Relaxed surfaces of CuGe2P3 (Cc)

Miller indices refer to the conventional cell with roughly a = 6.6 Å, b = 11.5 Å, c = 6.6 Å, beta = 109.2°. A slab's termination, or an adsorbate's site, needn't be the most stable one. Unless it was free, the lattice is the bulk crystal's, which may come from another functional.

A (001) slab (4 Cu, 8 Ge and 12 P atoms), relaxed in r2SCAN with the first 12 atoms held:
24
Lattice="6.5354 0 0 3.2677 5.6742 0 0 0 24.2598" pbc="T T F"
P 2.265 0.932 10.231
P 8.661 4.789 10.162
P 5.422 2.802 10.251
Cu 4.378 0.957 11.005
Ge 7.681 2.863 10.971
Ge 4.279 4.74 10.961
P 4.316 0.886 13.255
P 7.613 2.872 13.343
P 4.456 4.742 13.323
Ge 6.469 0.934 14.054
Ge 3.336 2.811 14.063
Cu 6.569 4.717 14.097
P 6.461 0.994 7.093
P 6.545 4.818 7.074
P 3.21 2.959 7.255
Ge 2.115 0.987 7.858
Ge 5.459 2.929 7.871
Cu 8.669 4.82 7.903
P 6.697 0.997 16.391
P 3.388 3.004 16.415
P 6.816 4.897 16.41
Cu 2.358 1.056 16.641
Ge 5.661 3.028 16.807
Ge 8.893 4.857 17.572

A (010) slab (4 Cu, 8 Ge and 12 P atoms), relaxed in r2SCAN:
24
Lattice="6.5354 0 0 2.1537 6.1849 0 0 0 23.7171" pbc="T T F"
P 4.316 0.747 7.012
P 2.109 3.896 7.009
Ge 4.079 2.925 7.586
Cu 8.437 6.044 7.578
Ge 3.381 0.124 9.032
P 1.11 0.815 9.015
Ge 1.153 3.177 8.972
P 5.467 3.94 9.08
Ge 6.493 0.108 10.949
Cu 4.374 3.111 10.861
P 2.276 3.929 10.909
P 4.322 0.872 11.024
P 5.399 3.964 12.693
P 1.199 0.837 12.809
Ge 7.57 3.201 12.768
Cu 3.297 0.018 12.857
P 4.39 0.848 14.637
Ge 0.077 0.085 14.745
Ge 4.458 3.216 14.685
P 2.187 3.907 14.702
Cu 7.361 2.951 16.139
Ge 5.156 6.017 16.131
P 1.032 0.804 16.708
P 5.393 3.839 16.705

A (11-1) slab (6 Cu, 12 Ge and 18 P atoms), relaxed in r2SCAN with the first 12 atoms held:
36
Lattice="6.5479 0 0 -2.1867 7.2575 0 0 0 27.5155" pbc="T T F"
Cu 1.921 0.559 11.937
Ge 0.898 4.111 11.896
P 5.196 3.518 12.288
P 4.163 7.165 12.318
Ge 5.17 1.53 13.583
Ge 4.121 5.172 13.605
P 3.012 0.782 13.911
P 1.889 4.544 13.998
Ge 1.979 2.452 15.104
Cu 0.856 6.169 15.165
P -0.264 1.911 15.619
P -1.247 5.43 15.571
Ge 4.34 0.247 7.252
P 0.574 4.054 7.267
P 1.983 0.492 7.444
Cu 2.515 5.069 7.608
Ge 0.883 2.194 8.717
Ge -0.282 5.737 8.656
P 5.167 1.539 9.135
P 4.078 5.095 9.147
Cu 4.109 3.169 10.322
Ge 3.006 6.774 10.318
P 2.001 2.46 10.743
P 0.763 6.188 10.779
Ge 4.191 7.072 16.699
Cu 5.214 3.541 16.823
P 1.947 6.402 17.03
P 3.11 2.833 17.267
Ge 3.245 0.731 18.476
Ge 1.901 4.526 18.482
P 0.952 0.295 18.749
P -0.292 3.707 18.889
Ge -1.516 5.466 19.626
Cu 5.989 1.65 19.651
P 4.36 0.362 20.523
P 2.862 5.478 20.468

A (13-1) slab (8 Cu, 16 Ge and 24 P atoms), relaxed in r2SCAN with the first 24 atoms held:
48
Lattice="7.5798 0 0 -1.9128 9.8073 0 0 0 24.2757" pbc="T T F"
P 5.571 2.736 10.155
P 1.917 2.77 10.236
P 1.858 9.196 10.217
P 5.648 9.237 10.16
P 3.67 5.935 10.253
P 0.016 6.023 10.259
Ge -0.112 3.764 10.944
Ge 1.874 0.558 11.035
Ge 5.664 0.588 10.993
Cu 3.771 3.797 10.996
Ge 5.567 7.02 10.964
Cu 1.87 7.079 10.977
P 3.759 3.779 13.245
P 1.769 7.085 13.241
P 1.781 0.478 13.339
P 5.707 0.565 13.344
P -0.031 3.739 13.302
P 5.695 7.12 13.322
Ge 3.678 1.562 14.049
Ge 3.666 8.114 14.029
Cu -0.019 1.621 14.062
Ge 1.862 4.938 14.078
Ge 5.652 4.908 14.12
Cu -0.031 8.146 14.081
P 3.757 1.658 7.031
P 1.834 4.911 7.006
P 5.614 4.89 7.015
P -0.122 8.199 7.059
P 3.767 8.226 7.124
P -0.153 1.617 7.55
Ge 1.794 9.265 7.842
Ge 1.868 2.707 7.867
Cu 5.585 2.774 7.897
Ge -0.104 6.013 7.867
Ge 3.752 6.023 7.896
Cu 5.628 9.266 7.928
P 0.172 8.083 16.343
P 3.799 1.629 16.363
P 0.116 1.731 16.383
P 1.901 4.872 16.419
P 5.721 4.895 16.432
P 3.797 8.21 16.378
Cu 5.73 2.686 16.598
Cu 3.805 6.011 16.645
Ge -1.749 9.316 16.681
Ge 0.012 5.944 17.45
Ge 1.985 2.725 17.514
Ge 1.934 9.339 17.504

A (100) slab (8 Cu, 16 Ge and 24 P atoms), relaxed in r2SCAN with the first 24 atoms held:
48
Lattice="6.5492 0 0 0 11.3484 0 0 0 24.342" pbc="T T F"
Ge 1.112 4.74 10.156
Ge 4.387 6.608 10.156
Cu 1.12 0.957 10.265
Ge 4.351 2.811 10.286
Ge 1.077 8.537 10.286
Cu 4.395 10.391 10.265
P 3.266 0.886 10.946
P 6.54 10.463 10.946
P 0.065 2.802 11.002
P 3.34 8.546 11.002
P 3.284 4.742 11.1
P 0.01 6.606 11.1
Ge 3.312 0.934 13.242
Ge 0.037 10.415 13.242
Ge 0.002 2.863 13.372
Cu 3.32 4.717 13.35
Cu 0.046 6.631 13.35
Ge 3.277 8.486 13.372
P 5.466 4.789 14.032
P 2.191 6.56 14.032
P 2.265 2.872 14.088
P 5.54 8.476 14.088
P 5.484 0.932 14.186
P 2.21 10.417 14.186
Ge 2.215 2.8 6.855
Ge 5.49 8.549 6.855
Ge 5.483 0.905 7.049
Ge 2.209 10.444 7.049
Cu 5.487 4.705 7.645
Cu 2.212 6.643 7.645
P 1.158 4.699 7.844
P 4.433 6.649 7.844
P 4.386 2.804 7.944
P 1.112 8.545 7.944
P 1.114 0.977 7.988
P 4.388 10.372 7.988
Cu 5.516 0.988 16.415
Ge 5.489 4.697 16.374
Ge 2.214 6.651 16.374
Cu 2.242 10.361 16.415
Ge 2.295 2.887 16.475
Ge 5.569 8.462 16.475
P 1.14 0.9 16.811
P 4.415 10.448 16.811
P 4.461 2.825 17.309
P 1.13 4.757 17.323
P 4.404 6.591 17.323
P 1.186 8.524 17.309

A (101) slab (12 Cu, 24 Ge and 36 P atoms), relaxed in r2SCAN with the first 24 atoms held:
72
Lattice="10.6656 0 0 0 11.3484 0 0 0 23.7513" pbc="T T F"
P 9.366 0.886 10.86
P 4.034 4.789 10.86
Ge 0.072 6.608 10.865
P 4.061 8.476 10.949
P 9.394 8.546 10.949
Ge 5.405 10.415 10.865
P 3.959 0.932 10.997
Ge 10.634 2.811 10.95
Ge 5.301 2.863 10.95
P 9.292 4.742 10.997
Cu 5.349 6.631 10.958
Cu 0.016 10.391 10.958
Ge 8.075 0.934 12.759
P 1.399 2.802 12.844
P 6.732 2.872 12.844
Ge 2.742 4.74 12.759
P 6.704 6.56 12.755
Ge 2.639 8.537 12.845
Ge 7.971 8.486 12.845
P 1.371 10.463 12.755
Cu 2.686 0.957 12.853
Cu 8.019 4.717 12.853
P 1.297 6.606 12.891
P 6.63 10.417 12.891
P 9.238 0.765 6.718
P 3.905 4.909 6.718
P 3.873 1.078 7.031
P 9.205 4.597 7.031
P 9.251 8.401 7.054
P 3.918 8.622 7.054
Ge 5.024 6.696 7.534
Ge 10.357 10.326 7.534
Cu 10.319 6.492 7.595
Cu 4.986 10.53 7.595
Ge 10.079 2.576 7.744
Ge 4.746 3.098 7.744
Cu 8.198 1.029 8.882
Cu 2.865 4.645 8.882
P 1.43 6.473 8.948
P 6.763 10.55 8.948
Ge 2.688 0.905 8.967
Ge 8.021 4.769 8.967
Ge 2.69 8.446 9.003
Ge 8.023 8.577 9.003
P 1.339 2.848 9.051
P 6.672 2.826 9.051
P 6.659 6.665 9.142
P 1.326 10.358 9.142
Ge 5.314 6.588 14.613
Ge 10.647 10.434 14.613
P 4.221 0.776 14.656
P 9.554 4.898 14.656
P 4.009 8.537 14.731
P 9.342 8.486 14.731
P 9.258 0.975 14.77
Ge 5.356 2.81 14.775
Ge 0.023 2.865 14.775
P 3.925 4.699 14.77
Cu 0.242 6.744 14.943
Cu 5.574 10.279 14.943
Ge 2.412 0.913 15.96
Ge 7.745 4.761 15.96
Cu 7.594 0.943 16.237
Cu 2.261 4.731 16.237
Ge 2.152 8.224 16.16
Ge 7.485 8.799 16.16
P 6.543 6.662 16.608
P 1.211 10.36 16.608
P 1.277 2.744 16.7
P 6.61 2.93 16.7
P 1.188 6.499 17.087
P 6.521 10.523 17.087

A (13-3) slab (12 Cu, 24 Ge and 36 P atoms), relaxed in r2SCAN with the first 24 atoms held:
72
Lattice="11.3269 0 0 -3.7779 10.7094 0 0 0 23.7052" pbc="T T F"
Ge 8.12 0.606 10.91
Cu 0.482 0.671 10.903
Ge 4.235 0.676 10.948
P 6.171 4.567 10.903
P -1.357 4.697 10.887
P 2.312 4.716 10.925
Ge 4.332 5.943 10.898
Cu 0.47 6.01 10.891
Ge 7.984 5.994 10.922
P 2.382 10.003 10.852
P -1.479 10.051 10.911
P 6.23 10.007 10.963
P 0.504 1.966 12.742
P 7.969 2.014 12.801
Ge 2.464 3.278 12.8
Cu 6.153 3.344 12.794
Ge 9.906 3.348 12.838
P 0.515 7.24 12.794
P 4.313 7.37 12.777
P 7.982 7.389 12.815
Ge -1.325 8.616 12.789
Ge 2.328 8.667 12.813
Cu 6.14 8.682 12.782
P 4.352 1.97 12.854
P 6.249 4.514 6.686
P 2.359 9.965 6.709
P -1.435 9.82 6.974
P 6.111 9.809 6.965
P -1.366 4.605 7.057
P 2.422 4.566 7.131
Cu 0.452 0.213 7.515
Ge 4.255 0.209 7.533
Cu 8.007 5.616 7.522
Ge 7.994 0.221 7.564
Ge 4.533 5.533 7.566
Ge 0.486 5.714 7.783
Cu 6.094 3.545 8.836
Cu 2.436 8.876 8.824
Ge 9.986 3.275 8.947
P 0.468 1.852 9.005
P 4.358 2.014 9.021
P 7.904 2.071 9.005
P 8.037 7.296 8.961
P 4.224 7.372 9.012
Ge -1.38 8.67 8.982
Ge 6.17 8.744 9.026
Ge 2.298 3.224 9.05
P 0.634 7.499 9.125
P 6.181 4.712 14.552
Ge 8.145 0.612 14.738
P 2.322 4.668 14.703
Ge 4.248 6.028 14.739
Ge 8.166 5.993 14.744
P 6.156 9.898 14.707
P -1.357 10.043 14.673
P 2.276 10.094 14.688
Ge 0.396 0.644 14.755
Cu 4.209 0.765 14.817
P -1.251 4.674 14.787
Cu 0.517 6.189 14.857
Ge 2.545 2.804 16.098
Ge 6.22 3.057 16.129
Ge 2.293 8.232 16.116
Cu 10.056 2.913 16.16
Ge -1.438 8.247 16.173
Cu 6.134 8.257 16.181
P 8.103 1.901 16.658
P 4.229 7.172 16.722
P 0.611 1.782 16.751
P 8.002 7.125 16.756
P 4.43 1.893 16.901
P 0.443 7.281 16.985
